Relaxed structures from a DFT study of SiHBr2 adsorbed on Si-terminated NbSi2(10-12)

They can include metastable forms and reference structures, such as a clean host or a free molecule. Learned potentials proposed many of the starting structures, and made any amorphous part.

A slab (Br2HNb27Si61), relaxed in rev-vdW-DF2 with the first 45 atoms held:
91
Lattice="14.3393 0 0 -4.658 10.7008 0 0 0 25" pbc="T T F"
Si 10.837 1.617 6
Si 6.56 2.243 6.037
Si -0.275 5.184 6
Si 9.787 5.81 6.037
Si 2.952 8.751 6
Si -1.325 9.377 6.037
Si 13.782 0.504 6.487
Si 2.67 4.071 6.487
Si 5.897 7.638 6.487
Nb 8.364 0.541 6.881
Si 4.105 1.081 6.863
Nb 11.592 4.108 6.881
Si 7.332 4.648 6.863
Nb 0.479 7.674 6.881
Si 10.559 8.215 6.863
Nb 0.284 2.986 7.313
Nb 3.511 6.553 7.313
Nb 6.738 10.12 7.313
Nb 1.702 0.082 7.744
Nb 4.929 3.648 7.744
Nb 8.156 7.215 7.744
Si 9.119 3.031 7.763
Si -1.993 6.598 7.763
Si 1.234 10.165 7.763
Si 12.238 1.901 8.138
Si 1.126 5.468 8.138
Si 4.353 9.035 8.138
Si 6.803 2.023 8.588
Si 2.526 2.649 8.626
Si 10.03 5.59 8.588
Si 5.753 6.216 8.626
Si -1.082 9.157 8.588
Si 8.981 9.783 8.626
Si 9.748 0.911 9.076
Si -1.364 4.478 9.076
Si 1.863 8.045 9.076
Nb 4.331 0.947 9.47
Si 0.071 1.487 9.451
Nb 7.558 4.514 9.47
Si 3.298 5.054 9.451
Nb 10.785 8.081 9.47
Si 6.525 8.621 9.451
Nb 10.589 3.393 9.901
Nb -0.523 6.96 9.901
Nb 2.704 10.526 9.901
Nb 12.005 0.49 10.309
Si 5.095 3.425 10.339
Nb 0.891 4.067 10.307
Si 8.313 6.996 10.321
Nb 4.12 7.628 10.31
Si -2.804 10.556 10.323
Si 11.443 5.876 10.703
Si 0.331 9.438 10.714
Si 8.216 2.302 10.753
Si 2.704 2.425 11.21
Si 12.84 3.068 11.175
Si 5.956 5.992 11.247
Si 1.718 6.634 11.181
Si 4.954 10.197 11.169
Si 9.183 9.563 11.253
Si 5.72 1.32 11.687
Si 8.925 4.906 11.698
Si -2.188 8.461 11.717
Nb 0.307 1.381 12.04
Nb 3.524 4.955 12.027
Nb 6.765 8.513 12.043
Si 10.49 1.876 12.195
Si -0.65 5.462 12.21
Si 2.605 8.995 12.2
Nb 3.35 0.215 12.406
Nb 9.804 7.336 12.416
Nb 6.57 3.759 12.509
Nb 11.206 4.462 12.85
Si 12.282 0.235 12.947
Nb 7.965 0.886 12.947
Si 1.153 3.781 12.946
Nb 0.072 7.995 12.861
Si 4.4 7.33 12.953
Si 4.161 2.677 13.165
Si 7.408 6.217 13.219
Si -3.696 9.774 13.216
Si 1 10.33 13.513
Si 12.825 2.62 13.578
Si 9.024 3.321 13.575
Si 1.667 6.133 13.58
Si -2.2 6.86 13.603
Si 4.964 9.733 13.556
H 7.663 1.212 14.846
Si 6.744 2.554 14.844
Br 5.051 1.682 16.182
Br 7.954 3.577 16.52

A slab (Br2HNb27Si61), relaxed in rev-vdW-DF2 with the first 45 atoms held:
91
Lattice="14.3393 0 0 -4.658 10.7008 0 0 0 25" pbc="T T F"
Si 10.837 1.617 6
Si 6.56 2.243 6.037
Si -0.275 5.184 6
Si 9.787 5.81 6.037
Si 2.952 8.751 6
Si -1.325 9.377 6.037
Si 13.782 0.504 6.487
Si 2.67 4.071 6.487
Si 5.897 7.638 6.487
Nb 8.364 0.541 6.881
Si 4.105 1.081 6.863
Nb 11.592 4.108 6.881
Si 7.332 4.648 6.863
Nb 0.479 7.674 6.881
Si 10.559 8.215 6.863
Nb 0.284 2.986 7.313
Nb 3.511 6.553 7.313
Nb 6.738 10.12 7.313
Nb 1.702 0.082 7.744
Nb 4.929 3.648 7.744
Nb 8.156 7.215 7.744
Si 9.119 3.031 7.763
Si -1.993 6.598 7.763
Si 1.234 10.165 7.763
Si 12.238 1.901 8.138
Si 1.126 5.468 8.138
Si 4.353 9.035 8.138
Si 6.803 2.023 8.588
Si 2.526 2.649 8.626
Si 10.03 5.59 8.588
Si 5.753 6.216 8.626
Si -1.082 9.157 8.588
Si 8.981 9.783 8.626
Si 9.748 0.911 9.076
Si -1.364 4.478 9.076
Si 1.863 8.045 9.076
Nb 4.331 0.947 9.47
Si 0.071 1.487 9.451
Nb 7.558 4.514 9.47
Si 3.298 5.054 9.451
Nb 10.785 8.081 9.47
Si 6.525 8.621 9.451
Nb 10.589 3.393 9.901
Nb -0.523 6.96 9.901
Nb 2.704 10.526 9.901
Nb 12.009 0.489 10.308
Si 5.115 3.452 10.331
Nb 0.892 4.066 10.296
Si 8.317 6.991 10.315
Nb 4.121 7.629 10.308
Si -2.805 10.546 10.328
Si 8.215 2.304 10.736
Si 11.445 5.879 10.702
Si 0.327 9.436 10.705
Si 2.664 2.396 11.222
Si 12.836 3.06 11.16
Si 5.956 5.977 11.227
Si 1.71 6.638 11.172
Si 9.181 9.561 11.242
Si 4.976 10.185 11.151
Si 5.71 1.312 11.72
Si 8.932 4.894 11.727
Si -2.185 8.467 11.71
Nb 0.291 1.375 12.033
Nb 3.506 4.98 12.009
Nb 6.775 8.506 12.033
Si 10.452 1.89 12.18
Si -0.658 5.467 12.209
Si 2.627 8.974 12.179
Nb 3.353 0.195 12.427
Nb 9.805 7.338 12.405
Nb 6.595 3.77 12.517
Nb 11.215 4.464 12.843
Si 12.255 0.253 12.948
Nb 7.976 0.841 12.877
Si 1.114 3.796 12.929
Nb 0.073 7.99 12.855
Si 4.416 7.311 12.959
Si 4.183 2.778 13.057
Si 7.383 6.246 13.198
Si -3.726 9.774 13.216
Si 4.934 9.671 13.549
Si 1.077 10.289 13.509
Si 12.841 2.629 13.559
Si 1.666 6.144 13.582
Si -2.2 6.87 13.601
Si 9.072 3.322 13.678
H 6.168 3.486 14.399
Si 7.224 2.302 14.753
Br 3.486 1.546 14.956
Br 7.01 2.546 16.968

A slab (Br2HNb27Si61), relaxed in rev-vdW-DF2 with the first 45 atoms held:
91
Lattice="14.3393 0 0 -4.658 10.7008 0 0 0 25" pbc="T T F"
Si 10.837 1.617 6
Si 6.56 2.243 6.037
Si -0.275 5.184 6
Si 9.787 5.81 6.037
Si 2.952 8.751 6
Si -1.325 9.377 6.037
Si 13.782 0.504 6.487
Si 2.67 4.071 6.487
Si 5.897 7.638 6.487
Nb 8.364 0.541 6.881
Si 4.105 1.081 6.863
Nb 11.592 4.108 6.881
Si 7.332 4.648 6.863
Nb 0.479 7.674 6.881
Si 10.559 8.215 6.863
Nb 0.284 2.986 7.313
Nb 3.511 6.553 7.313
Nb 6.738 10.12 7.313
Nb 1.702 0.082 7.744
Nb 4.929 3.648 7.744
Nb 8.156 7.215 7.744
Si 9.119 3.031 7.763
Si -1.993 6.598 7.763
Si 1.234 10.165 7.763
Si 12.238 1.901 8.138
Si 1.126 5.468 8.138
Si 4.353 9.035 8.138
Si 6.803 2.023 8.588
Si 2.526 2.649 8.626
Si 10.03 5.59 8.588
Si 5.753 6.216 8.626
Si -1.082 9.157 8.588
Si 8.981 9.783 8.626
Si 9.748 0.911 9.076
Si -1.364 4.478 9.076
Si 1.863 8.045 9.076
Nb 4.331 0.947 9.47
Si 0.071 1.487 9.451
Nb 7.558 4.514 9.47
Si 3.298 5.054 9.451
Nb 10.785 8.081 9.47
Si 6.525 8.621 9.451
Nb 10.589 3.393 9.901
Nb -0.523 6.96 9.901
Nb 2.704 10.526 9.901
Nb 12.006 0.487 10.303
Si 5.085 3.422 10.325
Nb 0.888 4.061 10.307
Si 8.327 7.008 10.309
Nb 4.129 7.631 10.322
Si -2.799 10.559 10.319
Si 8.22 2.282 10.73
Si 11.448 5.868 10.709
Si 0.333 9.44 10.704
Si 2.716 2.417 11.215
Si 12.835 3.065 11.182
Si 1.723 6.637 11.184
Si 4.95 10.226 11.165
Si 5.96 5.979 11.268
Si 9.186 9.577 11.254
Si 5.726 1.329 11.729
Si 8.923 4.906 11.721
Si -2.165 8.47 11.708
Nb 0.316 1.385 12.035
Nb 3.523 4.939 12.028
Nb 6.769 8.539 12.011
Si 10.46 1.899 12.187
Si -0.646 5.464 12.207
Si 2.555 9.011 12.189
Nb 3.371 0.199 12.401
Nb 9.841 7.354 12.38
Nb 6.558 3.775 12.46
Si 12.26 0.246 12.945
Nb 7.996 0.884 12.946
Si 1.157 3.778 12.949
Nb 11.203 4.459 12.867
Nb 0.085 8.018 12.859
Si 4.392 7.281 12.966
Si 4.121 2.628 13.196
Si 7.496 6.377 13.218
Si -3.679 9.775 13.211
Si 4.904 9.619 13.51
Si 12.838 2.614 13.58
Si 1.646 6.125 13.579
Si -2.186 6.852 13.592
Si 1.03 10.395 13.591
Si 8.971 3.318 13.724
H 6.071 3.907 14.371
Si 7.396 4.721 14.811
Br 8.575 1.607 15.55
Br 6.867 4.949 16.964

A slab (Br2HNb27Si61), relaxed in rev-vdW-DF2 with the first 45 atoms held:
91
Lattice="14.3393 0 0 -4.658 10.7008 0 0 0 25" pbc="T T F"
Si 10.837 1.617 6
Si 6.56 2.243 6.037
Si -0.275 5.184 6
Si 9.787 5.81 6.037
Si 2.952 8.751 6
Si -1.325 9.377 6.037
Si 13.782 0.504 6.487
Si 2.67 4.071 6.487
Si 5.897 7.638 6.487
Nb 8.364 0.541 6.881
Si 4.105 1.081 6.863
Nb 11.592 4.108 6.881
Si 7.332 4.648 6.863
Nb 0.479 7.674 6.881
Si 10.559 8.215 6.863
Nb 0.284 2.986 7.313
Nb 3.511 6.553 7.313
Nb 6.738 10.12 7.313
Nb 1.702 0.082 7.744
Nb 4.929 3.648 7.744
Nb 8.156 7.215 7.744
Si 9.119 3.031 7.763
Si -1.993 6.598 7.763
Si 1.234 10.165 7.763
Si 12.238 1.901 8.138
Si 1.126 5.468 8.138
Si 4.353 9.035 8.138
Si 6.803 2.023 8.588
Si 2.526 2.649 8.626
Si 10.03 5.59 8.588
Si 5.753 6.216 8.626
Si -1.082 9.157 8.588
Si 8.981 9.783 8.626
Si 9.748 0.911 9.076
Si -1.364 4.478 9.076
Si 1.863 8.045 9.076
Nb 4.331 0.947 9.47
Si 0.071 1.487 9.451
Nb 7.558 4.514 9.47
Si 3.298 5.054 9.451
Nb 10.785 8.081 9.47
Si 6.525 8.621 9.451
Nb 10.589 3.393 9.901
Nb -0.523 6.96 9.901
Nb 2.704 10.526 9.901
Nb 12.008 0.497 10.313
Si 5.078 3.42 10.314
Nb 0.891 4.061 10.307
Si 8.316 6.993 10.32
Nb 4.118 7.629 10.312
Si -2.799 10.565 10.319
Si 8.22 2.287 10.704
Si 11.449 5.875 10.726
Si 0.332 9.439 10.709
Si 12.834 3.07 11.16
Si 5.947 6.002 11.229
Si 1.725 6.632 11.177
Si 4.952 10.201 11.187
Si 2.725 2.434 11.258
Si 9.176 9.574 11.26
Si 5.704 1.327 11.71
Si 8.963 4.89 11.733
Si -2.169 8.475 11.685
Nb 0.311 1.379 12.029
Nb 3.541 4.949 12.035
Nb 6.766 8.521 12.033
Si 10.443 1.916 12.228
Si -0.653 5.475 12.208
Si 2.569 9.017 12.207
Nb 3.355 0.208 12.403
Nb 6.56 3.786 12.395
Nb 9.807 7.352 12.404
Nb 7.955 0.852 12.846
Si 1.156 3.802 12.936
Nb 11.239 4.47 12.913
Nb 0.078 8.012 12.862
Si 12.234 0.219 12.961
Si 4.391 7.335 12.956
Si 4.213 2.643 13.203
Si 7.388 6.234 13.188
Si -3.67 9.776 13.198
Si 12.842 2.561 13.531
Si 8.789 3.211 13.605
Si 1.703 6.17 13.576
Si -2.193 6.932 13.597
Si 4.875 9.674 13.579
Si 1.024 10.42 13.595
H 11.365 4.774 14.877
Si 10.026 4.068 15.373
Br 9.135 5.702 16.604
Br 10.796 2.457 16.714

A slab (Br2HNb27Si61), relaxed in rev-vdW-DF2 with the first 45 atoms held:
91
Lattice="14.3393 0 0 -4.658 10.7008 0 0 0 25" pbc="T T F"
Si 10.837 1.617 6
Si 6.56 2.243 6.037
Si -0.275 5.184 6
Si 9.787 5.81 6.037
Si 2.952 8.751 6
Si -1.325 9.377 6.037
Si 13.782 0.504 6.487
Si 2.67 4.071 6.487
Si 5.897 7.638 6.487
Nb 8.364 0.541 6.881
Si 4.105 1.081 6.863
Nb 11.592 4.108 6.881
Si 7.332 4.648 6.863
Nb 0.479 7.674 6.881
Si 10.559 8.215 6.863
Nb 0.284 2.986 7.313
Nb 3.511 6.553 7.313
Nb 6.738 10.12 7.313
Nb 1.702 0.082 7.744
Nb 4.929 3.648 7.744
Nb 8.156 7.215 7.744
Si 9.119 3.031 7.763
Si -1.993 6.598 7.763
Si 1.234 10.165 7.763
Si 12.238 1.901 8.138
Si 1.126 5.468 8.138
Si 4.353 9.035 8.138
Si 6.803 2.023 8.588
Si 2.526 2.649 8.626
Si 10.03 5.59 8.588
Si 5.753 6.216 8.626
Si -1.082 9.157 8.588
Si 8.981 9.783 8.626
Si 9.748 0.911 9.076
Si -1.364 4.478 9.076
Si 1.863 8.045 9.076
Nb 4.331 0.947 9.47
Si 0.071 1.487 9.451
Nb 7.558 4.514 9.47
Si 3.298 5.054 9.451
Nb 10.785 8.081 9.47
Si 6.525 8.621 9.451
Nb 10.589 3.393 9.901
Nb -0.523 6.96 9.901
Nb 2.704 10.526 9.901
Nb 12.012 0.486 10.302
Si 5.083 3.425 10.321
Nb 0.893 4.056 10.305
Si 8.318 6.995 10.34
Nb 4.118 7.629 10.307
Si -2.788 10.573 10.319
Si 8.221 2.303 10.71
Si 11.443 5.876 10.721
Si 0.336 9.435 10.708
Si 12.826 3.07 11.179
Si 5.945 5.986 11.216
Si 1.724 6.636 11.176
Si 4.944 10.205 11.182
Si 2.726 2.431 11.254
Si 9.179 9.546 11.302
Si 5.713 1.33 11.708
Si 8.93 4.893 11.716
Si -2.211 8.458 11.759
Nb 0.294 1.404 12.024
Nb 3.537 4.95 12.034
Nb 6.745 8.516 12.031
Si 10.453 1.897 12.205
Si -0.62 5.439 12.18
Si 2.583 9.032 12.214
Nb 3.377 0.204 12.399
Nb 6.581 3.769 12.407
Nb 9.795 7.31 12.489
Si 12.239 0.23 12.932
Nb 7.968 0.889 12.867
Si 1.171 3.788 12.949
Nb 11.194 4.435 12.866
Si 4.379 7.367 12.947
Nb 0.078 8.016 12.856
Si 4.196 2.635 13.209
Si 7.342 6.197 13.198
Si -3.652 9.915 13.236
Si 12.809 2.598 13.581
Si 8.92 3.289 13.605
Si 1.707 6.171 13.573
Si -2.124 6.77 13.579
Si 4.924 9.738 13.583
Si 1.038 10.421 13.592
H 9.38 7.193 14.464
Si 9.873 8.614 14.988
Br 8.065 9.31 16.127
Br -2.963 8.089 16.57
